Relaxed structures from a DFT study of the asymmetric 38.8° grain boundary (-8 -11 10)/(16 -5 -2) (Σ95) in CsCl-type NiAl

They can include metastable forms and reference structures, such as a clean host or a free molecule. Learned potentials proposed many of the starting structures, and made any amorphous part.

A form of the boundary (184 Al and 184 Ni atoms), relaxed in r2SCAN:
368
Lattice="10.7152 0 -0.001 -2.2961 12.921 0.0107 4.4043 3.9108 31.8716" pbc="T T T"
Ni 0 0 0
Ni 3.85 1.335 0.145
Al 6.12 7.124 0.072
Ni 7.666 2.642 0.336
Al -0.766 8.435 0.292
Ni 0.759 3.963 0.521
Al 3.052 9.739 0.473
Ni 4.6 5.27 0.637
Al 6.886 11.053 0.595
Al 0.018 12.394 0.733
Ni 8.404 6.576 0.789
Al 6.133 0.769 0.933
Ni 1.511 7.874 1.043
Al 9.953 2.072 1.105
Ni 5.344 9.196 1.219
Al 3.057 3.421 1.259
Al 6.876 4.732 1.417
Ni -1.508 10.539 1.358
Ni 2.328 11.845 1.549
Al -0.01 6.037 1.649
Ni 6.136 13.127 1.724
Al 3.81 7.337 1.784
Ni 1.559 1.56 1.853
Al 7.66 8.665 1.897
Ni 5.36 2.887 1.97
Ni 9.17 4.171 2.142
Al 0.781 9.973 2.109
Al 4.592 11.265 2.349
Ni 2.244 5.502 2.448
Al 8.425 12.604 2.474
Al 3.841 1.014 2.63
Ni 6.09 6.811 2.581
Al 7.636 2.319 2.77
Ni -0.742 8.137 2.773
Al 0.739 3.633 2.946
Ni 3.054 9.404 2.954
Ni 6.916 10.713 3.036
Al 4.572 4.942 3.085
Al 8.419 6.261 3.168
Ni 0.024 12.049 3.157
Ni 6.13 0.439 3.422
Al 1.509 7.56 3.546
Ni 9.909 1.757 3.598
Ni 3.016 3.112 3.736
Al 5.326 8.896 3.737
Ni 6.86 4.448 3.899
Al 9.17 10.208 3.86
Al 2.315 11.52 4.016
Al 1.539 1.227 4.245
Ni -0.04 5.681 4.159
Ni 3.847 7.005 4.152
Al 6.103 12.792 4.154
Ni 7.625 8.307 4.251
Al 5.35 2.539 4.397
Ni 0.758 9.702 4.535
Al 9.164 3.847 4.59
Ni 4.52 10.981 4.936
Al 2.238 5.268 5.023
Ni 8.39 12.312 4.98
Ni 3.85 0.667 5.133
Ni 7.64 1.956 5.198
Ni 0.786 3.306 5.336
Al 5.933 6.452 5.335
Al 10.018 7.852 5.276
Ni 4.459 4.504 5.419
Ni 8.332 6.053 5.441
Al 2.975 9.002 5.416
Al 6.877 10.443 5.444
Al 0.007 11.797 5.535
Al 3.787 13.098 5.994
Al 9.9 1.548 6.071
Al 3.11 2.652 6.286
Ni 5.252 8.739 6.267
Al 7.181 4.11 6.4
Ni 9.158 10.068 6.449
Ni 2.306 11.225 6.492
Ni 6.152 12.513 6.535
Ni 1.379 0.942 6.582
Ni 3.669 6.72 6.551
Al 7.645 8.134 6.568
Ni 5.54 2.39 6.745
Al 10.146 5.329 6.718
Al 0.741 9.563 7.077
Al 1.488 7.093 7.24
Al 7.744 1.715 7.632
Ni 5.236 4.799 7.605
Al 4.528 10.926 7.643
Al 0.745 3.218 7.735
Ni 1.873 13.442 7.71
Ni 7.608 6.055 7.819
Ni 9.841 7.683 7.818
Ni 3.087 9.007 7.783
Ni 6.798 10.169 7.759
Ni -0.063 11.777 7.79
Al 8.268 12.091 7.831
Al 2.925 4.92 7.992
Al 5.333 7.047 8.21
Ni 9.084 3.809 8.426
Ni 10.186 1.423 8.632
Al 2.066 1.079 8.75
Al 4.495 2.708 8.866
Ni 0.64 5.457 8.861
Al 7.61 8.293 9.031
Al 9.708 9.984 9.037
Ni 5.992 12.643 8.992
Al 6.824 4.212 9.224
Ni 3.044 7.037 9.193
Al 1.704 11.482 9.204
Ni 5.27 9.022 9.469
Al 3.72 13.36 9.538
Al 9.128 6.022 9.606
Ni 2.247 3.314 9.725
Al 0.72 7.772 9.815
Ni 4.509 4.914 10.037
Ni 7.531 10.59 10.004
Al 8.352 2.065 10.135
Al 2.989 9.359 10.202
Ni 9.886 12.157 10.206
Ni 6.74 6.479 10.304
Al 10.607 3.66 10.368
Ni 1.47 13.846 10.447
Al 5.2 11.103 10.587
Ni 9.226 8.296 10.737
Al 2.207 5.468 10.787
Al 7.602 12.842 10.835
Ni 6.016 2.617 10.888
Ni 0.704 9.965 11.013
Al 4.536 7.167 11.084
Ni 8.333 4.288 11.191
Al 12.151 1.511 11.29
Ni 2.908 11.609 11.341
Ni 10.638 5.987 11.496
Al 6.79 8.802 11.483
Al 3.747 3.165 11.621
Ni 5.229 13.282 11.623
Ni 2.214 7.687 11.823
Al 9.103 10.492 11.812
Al 6.04 4.839 11.968
Ni 9.857 2.075 12.097
Al 0.667 12.176 12.112
Ni 4.49 9.378 12.183
Ni 1.432 3.724 12.34
Al 8.332 6.541 12.264
Al 2.961 13.819 12.442
Ni 6.798 11.065 12.527
Al 10.665 8.208 12.643
Ni 3.759 5.405 12.689
Al 7.555 2.576 12.81
Ni 9.075 12.727 12.848
Ni 6.046 7.07 13.042
Al 2.209 9.89 12.961
Al 9.867 4.29 13.133
Ni 0.684 14.381 13.229
Al 4.488 11.588 13.289
Ni 8.349 8.749 13.403
Al 1.453 5.955 13.464
Ni 5.27 3.124 13.568
Al 6.78 13.258 13.627
Ni 10.636 10.438 13.718
Al 3.745 7.628 13.798
Ni 7.578 4.814 13.889
Al 11.398 2.01 13.996
Al 6.033 9.308 14.141
Ni 2.193 12.109 14.058
Ni 9.864 6.491 14.232
Al 2.969 3.694 14.317
Ni 4.487 13.796 14.418
Al 8.33 10.995 14.49
Ni 1.447 8.174 14.58
Ni 9.095 2.562 14.74
Al 5.273 5.366 14.668
Al 10.61 12.664 14.83
Ni 3.739 9.853 14.892
Al 7.563 7.033 15.005
Ni 11.395 4.241 15.076
Ni 6.029 11.532 15.219
Al 2.197 14.331 15.176
Al 9.857 8.718 15.348
Ni 2.97 5.918 15.424
Al 6.799 3.105 15.519
Ni 8.317 13.217 15.608
Al 1.435 10.4 15.683
Ni 5.265 7.593 15.779
Ni 2.201 1.968 15.934
Al 9.092 4.786 15.854
Al 3.729 12.071 16.015
Ni 7.555 9.264 16.09
Al 11.385 6.458 16.186
Ni 4.503 3.641 16.26
Ni 9.85 10.94 16.445
Al 6.022 13.752 16.35
Al 2.963 8.14 16.521
Ni 6.791 5.326 16.65
Al 10.623 2.527 16.693
Ni 1.426 12.616 16.793
Al 5.258 9.825 16.863
Al 2.21 4.194 17.039
Ni 9.081 7.004 16.977
Ni 3.726 14.296 17.129
Al 7.548 11.491 17.201
Ni 11.374 8.684 17.289
Al 4.491 5.862 17.379
Ni 8.333 3.062 17.451
Ni 2.957 10.366 17.637
Al 9.851 13.164 17.552
Al 6.787 7.55 17.728
Ni 10.627 4.749 17.811
Al 1.422 14.847 17.873
Ni 5.243 12.044 17.98
Al 9.075 9.23 18.07
Al 6.04 3.6 18.242
Ni 2.184 6.42 18.151
Ni 7.55 13.734 18.301
Al 11.368 10.903 18.404
Ni 4.471 8.109 18.466
Ni 12.137 2.477 18.64
Al 8.333 5.27 18.58
Al 2.953 12.568 18.736
Ni 6.775 9.788 18.827
Al 10.611 6.967 18.908
Ni 3.745 4.131 19.021
Al 5.265 14.282 19.059
Al 2.156 8.649 19.226
Ni 9.062 11.453 19.18
Ni 6.023 5.793 19.342
Al 9.859 3.038 19.426
Ni 11.388 13.134 19.529
Al 4.488 10.317 19.605
Ni 8.33 7.48 19.686
Al 12.154 4.682 19.757
Ni 2.963 14.783 19.771
Al 6.78 12.019 19.901
Ni 10.606 9.171 20.045
Al 3.717 6.366 20.056
Ni 7.592 3.576 20.246
Al 9.073 13.693 20.248
Al 6.03 8.056 20.386
Ni 2.183 10.871 20.373
Ni 9.913 5.249 20.528
Al 0.67 15.347 20.579
Ni 4.487 12.57 20.677
Al 8.284 9.691 20.785
Ni 12.116 6.893 20.856
Al 5.219 4.016 21.034
Ni 6.804 14.241 20.98
Ni 3.594 8.562 21.132
Al 10.614 11.39 21.082
Al 7.62 5.755 21.282
Ni 11.351 3.012 21.422
Al 2.213 13.197 21.501
Ni 6.081 10.379 21.564
Ni 2.935 4.7 21.663
Al 9.831 7.499 21.666
Al 4.469 14.793 21.734
Ni 8.311 11.944 21.832
Ni 5.289 6.267 21.865
Al 12.1 9.086 22.054
Ni 10.574 13.544 22.143
Al 9.1 3.498 22.33
Al 3.693 10.835 22.263
Ni 7.55 7.836 22.4
Al 5.996 12.646 22.645
Al 11.117 5.375 22.665
Ni 9.777 9.82 22.676
Al 3.113 6.874 22.831
Al 5.21 8.565 22.837
Ni 6.828 4.215 22.877
Ni 12.181 11.401 23.008
Al 8.326 14.15 23.003
Al 13.05 2.857 23.108
Ni 2.634 15.435 23.237
Ni 3.736 13.048 23.443
Al 7.487 9.811 23.659
Al 9.896 11.938 23.877
Al 4.552 4.767 24.038
Ni 5.213 10.803 24.05
Ni 12.884 5.08 24.078
Ni 6.022 6.689 24.109
Ni 9.734 7.851 24.085
Ni 2.979 9.175 24.051
Al 12.076 13.64 24.134
Ni 10.948 3.415 24.159
Al 8.293 5.932 24.226
Al 5.076 15.143 24.236
Ni 7.584 12.059 24.264
Al 11.332 9.764 24.629
Al 12.08 7.295 24.792
Ni 7.281 14.468 25.124
Al 2.675 11.529 25.15
Ni 6.668 4.345 25.333
Al 5.175 8.724 25.301
Ni 9.151 10.138 25.318
Ni 11.441 15.916 25.287
Ni 10.515 5.633 25.377
Ni 3.662 6.79 25.42
Al 5.639 12.748 25.469
Ni 7.568 8.119 25.602
Al 9.71 14.206 25.582
Al 2.92 15.31 25.798
Al 9.033 3.76 25.875
Al 12.813 5.061 26.334
Al 5.944 6.414 26.425
Ni 4.489 10.805 26.428
Al 9.845 7.855 26.453
Al 6.887 10.406 26.534
Ni 8.361 12.354 26.45
Ni 12.035 13.551 26.532
Al 2.802 9.005 26.592
Ni 5.18 14.901 26.671
Ni 8.971 16.191 26.735
Al 10.582 11.59 26.846
Ni 4.43 4.546 26.888
Ni 8.3 5.877 26.933
Ni 12.063 7.156 27.334
Al 3.657 13.011 27.279
Al 7.47 14.319 27.472
Ni 5.195 8.551 27.617
Al 11.281 15.631 27.624
Al 6.718 4.066 27.715
Ni 8.973 9.852 27.717
Ni 12.86 11.176 27.71
Al 10.505 5.338 27.853
Al 3.65 6.65 28.008
Ni 5.961 12.41 27.97
Al 7.495 7.962 28.132
Ni 9.805 13.746 28.133
Al 11.312 9.298 28.323
Ni 2.912 15.101 28.27
Ni 8.987 3.498 28.436
Ni 12.797 4.809 28.712
Al 4.402 10.597 28.7
Ni 5.904 6.145 28.833
Al 8.248 11.916 28.784
Ni 9.767 7.453 28.915
Al 12.082 13.225 28.923
Ni 13.563 8.721 29.096
Al 5.184 14.538 29.099
Al 8.98 15.844 29.239
Ni 6.73 10.047 29.288
Al 4.396 4.254 29.395
Ni 10.576 11.356 29.421
Al 8.229 5.593 29.519
Ni 3.651 12.687 29.727
Al 12.04 6.884 29.76
Ni 7.46 13.971 29.898
Al 5.16 8.193 29.972
Ni 11.261 15.298 30.016
Ni 6.684 3.731 30.144
Al 9.011 9.52 30.085
Al 12.831 10.821 30.22
Ni 10.493 5.013 30.32
Ni 14.329 6.318 30.511
Al 5.945 12.126 30.452
Ni 7.476 7.661 30.65
Al 9.764 13.437 30.609
Ni 11.309 8.984 30.826
Al 2.867 14.786 30.764
Al 6.688 16.088 30.936
Al 12.802 4.464 31.136
Ni 4.416 10.282 31.08
Ni 8.22 11.588 31.231
Al 5.934 5.805 31.274
Ni 12.062 12.895 31.348
Al 9.768 7.119 31.396
Ni 5.154 14.216 31.533
Al 13.586 8.423 31.577
Ni 8.97 15.523 31.724
Al 6.701 9.734 31.797

A form of the boundary (194 Al and 194 Ni atoms), relaxed in r2SCAN:
388
Lattice="10.7152 0 0.0046 -2.2961 12.921 0.011 0.6066 -1.8473 33.5781" pbc="T T T"
Ni 7.271 0.647 0.101
Al 2.672 7.77 0.186
Ni 0.386 1.957 0.268
Al 6.509 9.094 0.32
Ni 4.225 3.29 0.417
Al -0.381 10.416 0.487
Ni 8.038 4.597 0.584
Al 3.442 11.713 0.674
Ni 1.137 5.911 0.792
Al 9.564 0.108 0.879
Ni 4.977 7.235 0.917
Al 2.674 1.439 1.032
Ni 8.816 8.565 1.075
Al 6.513 2.743 1.201
Ni 1.91 9.87 1.269
Al -0.383 4.051 1.388
Ni 5.742 11.179 1.429
Al 3.447 5.37 1.528
Ni -1.141 12.499 1.582
Ni 4.967 0.884 1.738
Al 7.288 6.701 1.663
Al 0.388 8.002 1.88
Ni 8.791 2.188 1.958
Al 4.213 9.3 2.039
Ni 1.901 3.52 2.158
Al 8.029 10.649 2.204
Ni 5.761 4.844 2.268
Al 1.138 11.959 2.366
Ni 9.592 6.151 2.475
Al 7.272 0.345 2.569
Al 0.372 1.654 2.713
Ni 2.684 7.432 2.652
Al 4.223 2.978 2.834
Ni 6.529 8.774 2.782
Ni -0.382 10.111 2.924
Al 8.052 4.281 3.033
Ni 3.443 11.397 3.083
Al 1.145 5.581 3.284
Ni 9.525 -0.183 3.379
Al 4.98 6.914 3.397
Ni 2.658 1.125 3.522
Al 8.814 8.242 3.569
Ni 6.534 2.443 3.699
Al 1.903 9.554 3.707
Ni -0.388 3.717 3.885
Al 5.726 10.863 3.872
Ni 3.469 5.024 3.973
Al -1.158 12.178 4.029
Al 4.988 0.57 4.113
Ni 7.29 6.353 4.083
Ni 0.393 7.674 4.364
Al 8.787 1.876 4.47
Ni 4.178 8.996 4.53
Al 1.887 3.213 4.669
Ni 8.008 10.353 4.676
Al 5.732 4.52 4.781
Al 9.587 5.836 4.945
Ni 1.129 11.685 4.853
Ni 7.248 -0.005 5.095
Ni 0.416 1.322 5.089
Al 2.667 7.111 5.086
Ni 4.19 2.624 5.194
Al 6.526 8.463 5.175
Al -0.382 9.775 5.343
Ni 8.035 4.018 5.462
Al 3.44 11.084 5.527
Ni 1.085 5.303 5.861
Ni 4.958 6.63 5.9
Al 7.229 12.509 5.96
Ni 8.837 7.905 6.079
Ni 1.915 9.198 6.138
Al 6.589 2.167 6.208
Al 2.505 0.77 6.272
Al -0.46 3.319 6.348
Ni 5.784 10.546 6.27
Ni 4.906 0.37 6.387
Al 3.444 4.762 6.379
Ni -1.265 11.746 6.37
Al 7.287 6.112 6.463
Al 0.359 7.417 6.931
Al 4.178 8.788 7
Ni 1.822 3.06 7.197
Al 8.1 9.89 7.223
Al 1.464 11.349 7.347
Ni 5.73 4.381 7.37
Ni 9.592 5.545 7.424
Ni 0.242 1.042 7.492
Al 4.215 2.45 7.509
Ni 2.728 6.831 7.47
Ni 6.37 8.177 7.516
Al 6.726 -0.358 7.654
Ni -0.182 9.63 7.685
Al 8.027 3.877 8.001
Al 8.777 1.41 8.183
Al 1.103 5.244 8.572
Al 2.025 8.951 8.571
Ni -0.48 12.039 8.551
Ni -0.341 3.328 8.718
Ni 3.374 4.485 8.696
Ni 7.229 6.09 8.721
Ni 9.164 7.758 8.651
Al 5.739 10.452 8.671
Ni 4.186 0.373 8.767
Ni 6.416 1.997 8.759
Al 4.846 6.404 8.765
Al 7.922 12.156 8.928
Al 1.912 1.368 9.146
Ni 3.365 11.048 9.365
Ni 4.459 8.657 9.555
Al 7.055 8.311 9.697
Ni 7.933 -0.233 9.796
Al -1.224 9.943 9.806
Ni 2.57 6.955 9.93
Al 4.19 2.608 9.971
Al 6.288 4.297 9.97
Ni 10.336 1.355 10.131
Al 8.997 5.791 10.135
Al 1.107 11.448 10.169
Ni 1.85 3.341 10.402
Al 5.708 0.336 10.549
Al 0.299 7.673 10.478
Ni 7.242 10.546 10.663
Al 8.012 2.082 10.754
Ni 4.116 4.906 10.94
Ni -1.211 12.148 10.978
Al -0.431 3.673 11.139
Ni 6.471 6.466 11.146
Al 2.635 9.298 11.074
Ni 3.319 0.797 11.252
Al 4.889 10.893 11.306
Ni 8.76 8.152 11.379
Al 1.783 5.418 11.527
Al 9.499 -0.22 11.724
Ni 5.809 2.611 11.672
Al 4.183 7.157 11.772
Ni 0.299 9.851 11.829
Ni 8 4.276 11.949
Al 1.113 1.481 12.02
Ni 2.619 11.523 12.135
Al 6.434 8.743 12.229
Ni -0.514 5.92 12.277
Ni 7.218 0.299 12.436
Al 3.371 3.118 12.422
Ni 1.808 7.594 12.574
Al 8.743 10.396 12.558
Ni 9.507 2.001 12.754
Al 5.686 4.805 12.753
Al 0.32 12.072 12.906
Ni 4.142 9.31 13.041
Ni 1.07 3.691 13.115
Al 7.962 6.487 13.054
Al 4.916 0.856 13.207
Ni 6.43 10.957 13.277
Al -0.466 8.13 13.375
Ni 3.382 5.377 13.466
Ni 0.332 -0.283 13.631
Al 7.245 2.521 13.586
Al 1.84 9.812 13.747
Ni 5.656 7.041 13.791
Al 9.505 4.203 13.901
Ni 2.624 1.384 13.973
Al 4.151 11.527 14.075
Al 1.068 5.893 14.229
Ni 7.974 8.693 14.17
Ni 4.933 3.067 14.339
Al 8.745 0.269 14.404
Ni -0.449 10.349 14.5
Al 3.362 7.567 14.569
Al 0.321 1.943 14.731
Ni 7.217 4.752 14.664
Ni 1.857 12.045 14.824
Al 5.683 9.246 14.941
Ni 9.487 6.423 15
Al 2.615 3.626 15.08
Ni 6.444 0.811 15.192
Ni 1.064 8.103 15.333
Al 7.966 10.926 15.259
Al 4.911 5.308 15.435
Ni 8.747 2.489 15.521
Al 1.846 -0.328 15.6
Ni 3.377 9.794 15.679
Ni 0.317 4.166 15.843
Al 7.19 6.978 15.776
Al 4.142 1.347 15.935
Ni 5.679 11.473 16.013
Al -1.229 8.647 16.117
Ni 2.608 5.847 16.173
Al 6.446 3.037 16.293
Ni 10.262 0.231 16.368
Ni 4.898 7.53 16.545
Al 1.074 10.334 16.451
Al 8.733 4.716 16.628
Ni 1.845 1.898 16.688
Al 5.668 -0.908 16.79
Ni 7.195 9.206 16.891
Ni 4.143 3.574 17.034
Al 0.307 6.389 16.951
Al 7.967 0.771 17.129
Ni -1.222 10.874 17.211
Al 2.595 8.067 17.287
Ni 6.433 5.257 17.407
Al 10.269 2.457 17.462
Ni 3.361 -0.368 17.566
Al 4.898 9.758 17.644
Ni 8.724 6.938 17.736
Al 1.85 4.127 17.803
Ni 5.663 1.311 17.901
Al 7.194 11.433 17.98
Al 4.129 5.797 18.145
Ni 0.293 8.616 18.058
Ni 7.976 3.002 18.246
Al 1.074 0.179 18.321
Ni 2.597 10.294 18.388
Al 6.425 7.479 18.5
Al 3.358 1.859 18.639
Ni -0.447 4.681 18.58
Ni 7.183 -0.94 18.756
Al 8.719 9.161 18.848
Ni 1.823 6.352 18.915
Al 5.678 3.538 19.011
Ni 9.489 0.755 19.079
Ni 4.107 8.038 19.24
Al 0.295 10.836 19.176
Ni 1.066 2.411 19.41
Al 7.972 5.212 19.35
Al 4.889 -0.422 19.505
Ni 6.416 9.721 19.606
Al -0.465 6.902 19.678
Al 7.2 1.293 19.833
Ni 3.384 4.064 19.788
Ni 8.708 11.388 19.949
Al 1.795 8.583 19.994
Ni 5.659 5.728 20.113
Al 9.506 2.975 20.205
Ni 2.61 0.148 20.303
Al 4.124 10.248 20.373
Ni 4.899 1.795 20.538
Al 1.078 4.618 20.526
Ni 7.97 7.414 20.464
Al 8.72 -0.967 20.673
Al 3.354 6.3 20.826
Ni -0.467 9.104 20.825
Al 0.297 0.709 21.021
Ni 7.232 3.51 21.006
Ni 1.822 10.805 21.143
Al 5.669 7.987 21.158
Ni 9.554 5.184 21.302
Ni 6.422 -0.418 21.444
Al 2.606 2.362 21.351
Ni 1.04 6.828 21.631
Al 7.927 9.624 21.56
Ni 8.741 1.254 21.751
Al 4.857 3.948 21.808
Ni 3.231 8.493 21.907
Al -0.459 11.324 21.856
Al 7.258 5.687 22.052
Ni 0.28 2.953 22.201
Al 4.151 0.212 22.274
Ni 5.721 10.308 22.328
Ni 2.569 4.639 22.433
Al 9.471 7.431 22.441
Al 6.405 1.806 22.506
Ni 10.251 -1.044 22.601
Ni 4.924 6.199 22.64
Al 1.028 9.023 22.826
Ni 1.798 0.559 22.917
Al 3.332 10.768 23.03
Al 8.741 3.431 23.102
Ni 7.191 7.763 23.177
Al 7.933 -0.344 23.411
Al 0.044 5.314 23.444
Ni -1.296 9.75 23.448
Ni 6.47 4.15 23.65
Al 2.752 6.807 23.61
Al 4.851 8.497 23.608
Al 10.264 1.162 23.773
Ni 1.107 11.338 23.784
Al 1.985 2.794 23.882
Ni 4.581 2.448 24.024
Ni 5.676 0.056 24.214
Al 7.128 9.737 24.433
Al 1.119 -1.051 24.651
Al 4.195 4.701 24.815
Ni 2.624 9.108 24.821
Ni 4.854 10.732 24.813
Al 3.301 0.653 24.908
Ni -0.124 3.347 24.929
Ni 1.811 5.015 24.859
Ni 5.666 6.62 24.884
Ni 9.381 7.777 24.862
Ni 9.52 -0.934 25.028
Al 7.016 2.154 25.009
Al 7.937 5.861 25.008
Al 0.263 9.695 25.397
Al 1.014 7.228 25.578
Ni 9.223 1.475 25.894
Al 2.314 11.462 25.925
Ni 2.67 2.928 26.064
Ni 6.312 4.274 26.11
Al 4.825 8.655 26.071
Ni 8.798 10.062 26.087
Al 7.576 -0.244 26.232
Ni -0.551 5.56 26.156
Ni 3.31 6.724 26.209
Al 0.94 1.215 26.356
Ni 7.219 8.045 26.382
Al 4.863 2.317 26.58
Al 8.681 3.688 26.649
Al 1.753 4.993 27.117
Ni 10.305 -0.641 27.21
Al 5.597 6.343 27.201
Al 9.501 7.785 27.232
Ni 4.134 10.735 27.193
Ni 3.257 0.559 27.309
Al 6.535 10.335 27.308
Ni 7.125 1.906 27.442
Al 2.451 8.938 27.372
Ni 0.203 3.2 27.5
Al 1.811 -1.404 27.619
Ni 4.082 4.474 27.679
Ni 7.956 5.802 27.718
Al 5.6 0.021 28.053
Ni 1.006 7.087 28.118
Al 9.422 1.33 28.237
Al 2.514 2.642 28.404
Ni 4.851 8.481 28.386
Al 6.373 3.994 28.494
Ni 8.624 9.782 28.491
Ni 1.792 11.109 28.484
Al -0.547 5.269 28.635
Ni 7.911 -0.58 28.726
Al 3.308 6.585 28.799
Ni 1.032 0.752 28.903
Al 7.153 7.891 28.911
Ni 4.862 2.109 29.049
Al 0.253 9.229 29.11
Ni 8.647 3.43 29.216
Ni 1.75 4.751 29.496
Al 4.052 10.534 29.466
Al 10.198 -1.073 29.551
Ni 5.571 6.08 29.607
Al 3.314 0.241 29.708
Ni 9.428 7.388 29.695
Al 7.138 1.551 29.872
Ni 2.506 8.661 29.881
Al 0.226 2.863 30.011
Ni 6.382 9.979 30.058
Ni 1.811 -1.633 30.189
Al 4.06 4.19 30.183
Al 7.895 5.524 30.296
Ni 5.598 -0.292 30.496
Al 0.988 6.824 30.547
Ni 9.423 0.993 30.655
Al 4.817 8.127 30.745
Ni 2.511 2.33 30.798
Ni 6.356 3.672 30.928
Al 8.668 9.451 30.867
Al 1.768 10.76 31.011
Ni -0.552 4.953 31.104
Al 7.903 -0.854 31.213
Ni 3.279 6.261 31.311
Al 1.011 0.456 31.376
Ni 7.139 7.585 31.422
Al 4.827 1.805 31.54
Ni 0.249 8.916 31.622
Al 8.653 3.103 31.699
Ni 4.074 10.22 31.842
Al 1.752 4.404 31.916
Ni 10.181 -1.394 31.998
Al 5.593 5.735 32.052
Ni 3.298 -0.074 32.15
Al 9.424 7.054 32.191
Ni 7.13 1.234 32.311
Al 2.528 8.362 32.378
Ni 0.224 2.54 32.504
Al 6.366 9.665 32.548
Ni 4.063 3.869 32.663
Al -0.524 10.997 32.7
Ni 7.904 5.193 32.788
Al 5.598 -0.609 32.906
Ni 1.002 6.508 32.995
Al 9.421 0.689 33.092
Ni 4.815 7.815 33.163
Al 2.531 2.011 33.26
Ni 8.654 9.148 33.312
Al 6.368 3.335 33.393
Ni 1.769 10.458 33.478
Al -0.541 4.613 33.578
